Relaxed structures: I-4 Cu2ZnSnS4(001) on I4/mmm SrO2(001)

2 cells of Cu2ZnSnS4(001) on 5 of SrO2(001), with [110] along [120]; the film is strained by +3.5% and +3.5% in the plane and −4.9% along its normal. The learned potential PET-MAD placed the film on the substrate, for up to three pairs of terminations. DFT then relaxed up to 6 Å on each side of the interface, with the rest of the substrate held and the rest of the film rigid, and the same atoms of each slab alone.

The interface (20 Cu, 60 O, 40 S, 10 Sn, 30 Sr and 10 Zn atoms), relaxed in r2SCAN+rVV10:
170
Lattice="3.5317 7.0633 0 -7.0633 3.5317 0 0 0 57.6" pbc="T T F"
O -3.536 3.525 6.513
O -0.004 3.525 6.513
O -3.536 7.056 6.513
O -0.004 7.056 6.513
O 3.528 7.056 6.513
Sr -1.77 1.759 7.312
Sr -5.301 5.291 7.312
Sr -1.77 5.291 7.312
Sr 1.762 5.291 7.312
Sr -1.77 8.822 7.312
O -3.535 3.525 8.021
O -0.003 3.525 8.021
O -3.535 7.057 8.021
O -0.003 7.057 8.021
O 3.528 7.057 8.021
O -1.775 1.771 9.865
O -5.307 5.303 9.865
O -1.775 5.303 9.865
O 1.756 5.303 9.865
O -1.775 8.835 9.865
Sr -3.536 3.532 10.616
Sr -0.005 3.532 10.616
Sr -3.536 7.064 10.616
Sr -0.005 7.064 10.616
Sr 3.527 7.064 10.616
O -1.766 1.766 11.357
O -5.298 5.298 11.357
O -1.766 5.298 11.357
O 1.766 5.298 11.357
O -1.766 8.829 11.357
O 0 0 13.179
O -3.532 3.532 13.179
O 0 3.532 13.179
O -3.532 7.063 13.179
O 0 7.063 13.179
Sr -1.766 1.766 13.928
Sr -5.298 5.298 13.928
Sr -1.766 5.298 13.928
Sr 1.766 5.298 13.928
Sr -1.766 8.829 13.928
O 0 0 14.677
O -3.532 3.532 14.677
O 0 3.532 14.677
O -3.532 7.063 14.677
O 0 7.063 14.677
O -1.766 1.766 16.499
O -5.298 5.298 16.499
O -1.766 5.298 16.499
O 1.766 5.298 16.499
O -1.766 8.829 16.499
Sr 0 0 17.248
Sr -3.532 3.532 17.248
Sr 0 3.532 17.248
Sr -3.532 7.063 17.248
Sr 0 7.063 17.248
O -1.766 1.766 17.997
O -5.298 5.298 17.997
O -1.766 5.298 17.997
O 1.766 5.298 17.997
O -1.766 8.829 17.997
O 0 0 19.819
O -3.532 3.532 19.819
O 0 3.532 19.819
O -3.532 7.063 19.819
O 0 7.063 19.819
Sr 1.768 5.303 20.53
Sr -1.768 1.772 20.569
Sr -5.295 5.284 20.576
Sr -1.764 5.289 20.565
Sr -1.757 8.843 20.571
O -3.509 3.535 21.309
O 0.037 3.54 21.307
O 0.021 7.042 21.303
O -3.549 7.087 21.298
O 3.487 7.056 21.309
O -1.785 1.741 23.131
O -5.252 5.242 23.11
O -1.739 5.301 23.097
O -1.81 8.872 23.063
O 1.647 5.13 23.299
Sr -3.493 7.03 23.749
Sr -0.02 7.096 23.818
Sr -0.076 3.438 23.853
Sr -7.015 3.565 23.919
Sr -3.53 3.526 23.996
O -1.793 1.73 24.633
O -1.717 5.298 24.607
O -5.272 5.362 24.604
O -1.779 8.803 24.561
O 1.879 5.457 24.749
Zn 1.622 4.859 26.651
Cu -1.854 6.386 26.998
S 0.757 2.915 27.21
S -2.93 4.549 27.215
S -0.796 8.227 27.229
S 2.693 6.675 27.315
Cu -4.476 5.648 28.539
Sn -1.084 3.775 28.607
Cu 0.799 7.271 28.595
Sn -2.588 9.121 28.618
S -5.278 3.936 29.941
S -0.044 5.579 29.943
S -3.663 7.322 29.927
S -1.917 1.925 29.966
Zn -0.063 1.151 31.182
Cu -3.609 2.922 31.182
Cu 1.687 4.691 31.18
Zn -1.853 6.456 31.173
S 0.749 2.977 32.419
S -2.664 4.631 32.42
S 2.633 6.397 32.42
S -1.017 8.274 32.419
Cu -0.957 3.806 33.748
Cu -2.723 9.104 33.748
Sn -4.488 5.571 33.751
Sn 0.809 7.336 33.751
S -1.786 2.102 35.076
S -5.43 3.746 35.078
S -0.132 5.512 35.078
S -3.552 7.399 35.076
Cu -0.078 1.157 36.31
Zn -3.608 2.921 36.31
Zn 1.689 4.687 36.31
Cu -1.844 6.454 36.31
S 0.868 2.865 37.542
S -2.782 4.743 37.541
S 2.515 6.509 37.541
S -0.898 8.163 37.542
Sn -0.957 3.805 38.872
Cu -4.489 5.572 38.87
Cu 0.809 7.338 38.87
Sn -2.723 9.102 38.872
S -1.898 1.98 40.2
S -5.318 3.868 40.198
S -0.02 5.633 40.198
S -3.664 7.277 40.2
Zn -0.077 1.155 41.431
Cu -3.61 2.922 41.431
Cu 1.688 4.688 41.431
Zn -1.842 6.453 41.431
S 0.749 2.977 42.662
S -2.664 4.631 42.663
S 2.633 6.397 42.663
S -1.017 8.274 42.662
Cu -0.957 3.806 43.991
Sn -4.488 5.571 43.994
Sn 0.809 7.336 43.994
Cu -2.723 9.104 43.991
S -1.786 2.102 45.319
S -5.43 3.746 45.321
S -0.132 5.512 45.321
S -3.552 7.399 45.319
Zn 1.691 4.69 46.545
Cu -1.846 6.452 46.534
Cu -0.079 1.159 46.564
Zn -3.607 2.925 46.564
S 0.827 2.894 47.792
S -2.798 4.766 47.782
S 2.552 6.489 47.79
S -0.888 8.147 47.777
Sn -0.843 4.132 49.138
Cu -4.403 5.826 49.089
Cu 0.713 7.078 49.085
Sn -2.839 8.78 49.13
S -1.931 2.013 50.251
S -5.303 3.844 50.255
S -0.041 5.679 50.656
S -3.638 7.234 50.65
Zn -0.102 1.129 50.917
Cu -3.626 2.91 51.105

The strained slab of I-4 Cu2ZnSnS4(001) alone (20 Cu, 40 S, 10 Sn and 10 Zn atoms), relaxed in r2SCAN+rVV10:
80
Lattice="3.5317 7.0633 0 -7.0633 3.5317 0 0 0 38.4" pbc="T T F"
S -2.88 4.591 7.243
Cu -1.834 6.441 7.195
S -0.786 8.289 7.244
S 2.673 6.587 7.348
S 0.726 2.767 7.35
Zn 1.696 4.679 7.367
Cu -4.41 5.656 8.635
Cu 0.747 7.221 8.633
Sn -1.149 3.706 8.68
Sn -2.518 9.174 8.679
S -0.052 5.514 10.005
S -3.617 7.366 10.004
S -1.95 1.858 10.051
S -5.25 3.958 10.051
Zn -0.069 1.141 11.262
Cu -3.601 2.907 11.273
Cu 1.697 4.673 11.259
Zn -1.836 6.439 11.253
S 0.754 2.963 12.499
S -2.659 4.617 12.5
S 2.638 6.383 12.5
S -1.012 8.261 12.499
Cu -0.952 3.792 13.828
Sn -4.483 5.557 13.831
Sn 0.814 7.322 13.831
Cu -2.718 9.09 13.828
S -1.781 2.088 15.156
S -5.425 3.732 15.158
S -0.127 5.498 15.158
S -3.547 7.385 15.156
Cu -0.073 1.143 16.39
Zn -3.603 2.907 16.39
Zn 1.694 4.673 16.39
Cu -1.839 6.44 16.39
S 0.873 2.852 17.622
S -2.777 4.729 17.621
S 2.52 6.495 17.621
S -0.893 8.149 17.622
Cu -4.484 5.558 18.95
Cu 0.814 7.324 18.95
Sn -0.952 3.791 18.952
Sn -2.718 9.088 18.952
S -1.893 1.966 20.279
S -5.313 3.854 20.278
S -0.015 5.62 20.278
S -3.659 7.264 20.279
Zn -0.071 1.141 21.511
Cu -3.605 2.908 21.511
Cu 1.693 4.674 21.511
Zn -1.837 6.439 21.511
S 0.754 2.963 22.742
S -2.659 4.617 22.743
S 2.638 6.383 22.743
S -1.012 8.261 22.742
Cu -0.952 3.792 24.071
Sn -4.483 5.557 24.073
Sn 0.814 7.322 24.073
Cu -2.718 9.09 24.071
S -1.781 2.088 25.399
S -5.425 3.732 25.401
S -0.127 5.498 25.401
S -3.547 7.385 25.399
Cu -0.074 1.145 26.644
Zn -3.602 2.912 26.644
Zn 1.696 4.676 26.625
Cu -1.841 6.438 26.614
S 0.832 2.881 27.872
S -2.792 4.752 27.862
S 2.557 6.475 27.87
S -0.883 8.133 27.857
Sn -0.838 4.118 29.218
Cu -4.398 5.812 29.169
Cu 0.718 7.064 29.165
Sn -2.834 8.766 29.209
S -1.926 1.999 30.331
S -5.298 3.83 30.335
S -0.036 5.665 30.736
S -3.633 7.22 30.73
Zn -0.097 1.115 30.997
Cu -3.621 2.896 31.185

The interface (20 Cu, 60 O, 40 S, 10 Sn, 30 Sr and 10 Zn atoms), relaxed in r2SCAN+rVV10:
170
Lattice="3.5317 7.0633 0 -7.0633 3.5317 0 0 0 60.48" pbc="T T F"
O -3.536 3.525 7.764
O -0.004 3.525 7.764
O -3.536 7.056 7.764
O -0.004 7.056 7.764
O 3.528 7.056 7.764
Sr -1.77 1.759 8.563
Sr -5.301 5.291 8.563
Sr -1.77 5.291 8.563
Sr 1.762 5.291 8.563
Sr -1.77 8.822 8.563
O -3.535 3.525 9.273
O -0.003 3.525 9.273
O -3.535 7.057 9.273
O -0.003 7.057 9.273
O 3.528 7.057 9.273
O -1.775 1.771 11.116
O -5.307 5.303 11.116
O -1.775 5.303 11.116
O 1.756 5.303 11.116
O -1.775 8.835 11.116
Sr -3.536 3.532 11.867
Sr -0.005 3.532 11.867
Sr -3.536 7.064 11.867
Sr -0.005 7.064 11.867
Sr 3.527 7.064 11.867
O -1.766 1.766 12.608
O -5.298 5.298 12.608
O -1.766 5.298 12.608
O 1.766 5.298 12.608
O -1.766 8.829 12.608
O 0 0 14.43
O -3.532 3.532 14.43
O 0 3.532 14.43
O -3.532 7.063 14.43
O 0 7.063 14.43
Sr -1.766 1.766 15.179
Sr -5.298 5.298 15.179
Sr -1.766 5.298 15.179
Sr 1.766 5.298 15.179
Sr -1.766 8.829 15.179
O 0 0 15.928
O -3.532 3.532 15.928
O 0 3.532 15.928
O -3.532 7.063 15.928
O 0 7.063 15.928
O -1.766 1.766 17.75
O -5.298 5.298 17.75
O -1.766 5.298 17.75
O 1.766 5.298 17.75
O -1.766 8.829 17.75
Sr 0 0 18.499
Sr -3.532 3.532 18.499
Sr 0 3.532 18.499
Sr -3.532 7.063 18.499
Sr 0 7.063 18.499
O -1.766 1.766 19.248
O -5.298 5.298 19.248
O -1.766 5.298 19.248
O 1.766 5.298 19.248
O -1.766 8.829 19.248
O 0 0 21.07
O -3.532 3.532 21.07
O 0 3.532 21.07
O -3.532 7.063 21.07
O 0 7.063 21.07
Sr -1.763 1.768 21.841
Sr -5.293 5.287 21.824
Sr -1.75 5.289 21.807
Sr 1.77 5.305 21.784
Sr -1.743 8.846 21.83
O -3.531 7.095 22.546
O 0.051 3.532 22.556
O -3.509 3.553 22.559
O 0.027 7.043 22.559
O 3.513 7.044 22.564
O -1.675 5.291 24.316
O -1.761 1.725 24.377
O -5.256 5.267 24.379
O -1.715 8.888 24.358
O 1.792 5.163 24.556
Sr -3.396 7.012 24.954
Sr -0.044 3.47 25.113
Sr -7.017 3.553 25.206
Sr -3.492 3.561 25.225
Sr 0.01 7.089 25.166
O -1.695 5.302 25.813
O -1.772 1.731 25.875
O -5.245 5.41 25.868
O -1.767 8.828 25.863
O 1.83 5.317 26.041
Sn -4.886 7.633 28.007
Cu -4.39 2.553 28.383
S 0.136 2.796 28.423
S -3.375 4.435 28.38
S 2.067 6.441 28.726
S -1.84 7.766 28.699
Zn -1.574 3.8 29.639
Cu -5.017 5.452 29.596
Cu 0.185 7.233 29.744
Zn -3.181 9.161 29.997
S -2.366 1.893 31.003
S -0.777 5.531 31.06
S -4.152 7.21 31.113
S -5.968 3.919 31.163
Cu -0.724 1.118 32.411
Sn -4.151 2.833 32.393
Sn 1.065 4.616 32.386
Cu -2.432 6.358 32.418
S 0.165 2.782 33.746
S -3.255 4.67 33.744
S 2.043 6.435 33.744
S -1.601 8.079 33.746
Cu -1.547 3.724 34.978
Zn -5.077 5.489 34.978
Zn 0.221 7.255 34.978
Cu -3.313 9.022 34.978
S -2.485 2.013 36.209
S -5.899 3.667 36.21
S -0.601 5.433 36.21
S -4.251 7.311 36.209
Sn -0.66 1.075 37.54
Cu -4.191 2.842 37.538
Cu 1.106 4.608 37.538
Sn -2.425 6.372 37.54
S 0.277 2.904 38.865
S -3.367 4.548 38.867
S 1.931 6.314 38.867
S -1.489 8.201 38.865
Zn -1.545 3.723 40.099
Cu -5.079 5.49 40.099
Cu 0.219 7.256 40.099
Zn -3.311 9.02 40.099
S -2.367 1.901 41.331
S -6.017 3.779 41.33
S -0.719 5.545 41.33
S -4.133 7.199 41.331
Cu -0.66 1.077 42.659
Sn -4.191 2.841 42.661
Sn 1.106 4.607 42.661
Cu -2.425 6.374 42.659
S 0.165 2.782 43.989
S -3.255 4.67 43.987
S 2.043 6.435 43.987
S -1.601 8.079 43.989
Cu -1.547 3.724 45.221
Zn -5.077 5.489 45.221
Zn 0.221 7.255 45.221
Cu -3.313 9.022 45.221
S -2.485 2.013 46.452
S -5.899 3.667 46.453
S -0.601 5.433 46.453
S -4.251 7.311 46.452
Cu -4.199 2.833 47.781
Cu 1.129 4.649 47.793
Sn -2.425 6.377 47.827
Sn -0.669 1.056 47.85
S 0.35 2.903 49.073
S -3.317 4.505 49.066
S -1.521 8.236 49.106
S 1.892 6.315 49.173
Zn -1.398 3.696 50.443
Cu -5.04 5.483 50.385
Cu 0.124 7.271 50.457
Zn -3.328 8.98 50.546
S -2.477 1.98 51.542
S -6.045 3.803 51.576
S -0.566 5.468 51.629
S -4.365 7.273 51.647
Cu -2.559 6.172 51.861
Sn -3.838 3.714 52.692

The strained slab of I-4 Cu2ZnSnS4(001) alone (20 Cu, 40 S, 10 Sn and 10 Zn atoms), relaxed in r2SCAN+rVV10:
80
Lattice="3.5317 7.0633 0 -7.0633 3.5317 0 0 0 38.4" pbc="T T F"
Sn -5.027 7.524 6.632
Cu -4.153 2.877 7.511
S 0.237 2.67 7.695
S -3.224 4.766 7.653
S 2.049 6.226 7.804
S -1.499 8.038 7.752
Zn -1.453 3.808 8.738
Cu 0.283 7.178 8.813
Cu -4.998 5.507 8.869
Zn -3.163 9.053 8.932
S -2.25 1.887 10.114
S -5.937 3.815 10.235
S -0.654 5.535 10.195
S -4.008 7.163 10.235
Cu -0.619 1.087 11.508
Sn -4.078 2.813 11.452
Sn 1.2 4.585 11.463
Cu -2.322 6.343 11.531
S 0.259 2.762 12.84
S -3.161 4.649 12.838
S 2.137 6.415 12.838
S -1.507 8.059 12.84
Cu -1.453 3.704 14.071
Zn -4.983 5.469 14.071
Zn 0.315 7.234 14.071
Cu -3.219 9.002 14.071
S -2.391 1.993 15.302
S -5.805 3.647 15.303
S -0.507 5.413 15.303
S -4.157 7.29 15.302
Sn -0.566 1.055 16.634
Cu -4.097 2.822 16.631
Cu 1.2 4.588 16.631
Sn -2.331 6.352 16.634
S 0.371 2.884 17.959
S -3.273 4.528 17.961
S 2.025 6.293 17.961
S -1.395 8.181 17.959
Zn -1.451 3.703 19.193
Cu -4.984 5.47 19.193
Cu 0.313 7.236 19.193
Zn -3.217 9 19.193
S -2.273 1.881 20.425
S -5.923 3.759 20.424
S -0.625 5.525 20.424
S -4.039 7.179 20.425
Cu -0.566 1.056 21.753
Sn -4.097 2.821 21.755
Sn 1.2 4.586 21.755
Cu -2.332 6.354 21.753
S 0.259 2.762 23.083
S -3.161 4.649 23.081
S 2.137 6.415 23.081
S -1.507 8.059 23.083
Cu -1.453 3.704 24.314
Zn -4.983 5.469 24.314
Zn 0.315 7.234 24.314
Cu -3.219 9.002 24.314
S -2.391 1.993 25.545
S -5.805 3.647 25.546
S -0.507 5.413 25.546
S -4.157 7.29 25.545
Sn -0.575 1.036 26.944
Cu -4.105 2.813 26.875
Cu 1.223 4.629 26.887
Sn -2.331 6.356 26.92
S 0.444 2.883 28.166
S -3.223 4.485 28.16
S -1.427 8.216 28.2
S 1.986 6.295 28.267
Zn -1.304 3.675 29.537
Cu -4.946 5.463 29.479
Cu 0.218 7.251 29.55
Zn -3.234 8.959 29.64
S -2.383 1.96 30.636
S -5.951 3.782 30.669
S -0.472 5.448 30.723
S -4.271 7.253 30.74
Cu -2.465 6.152 30.954
Sn -3.744 3.694 31.785
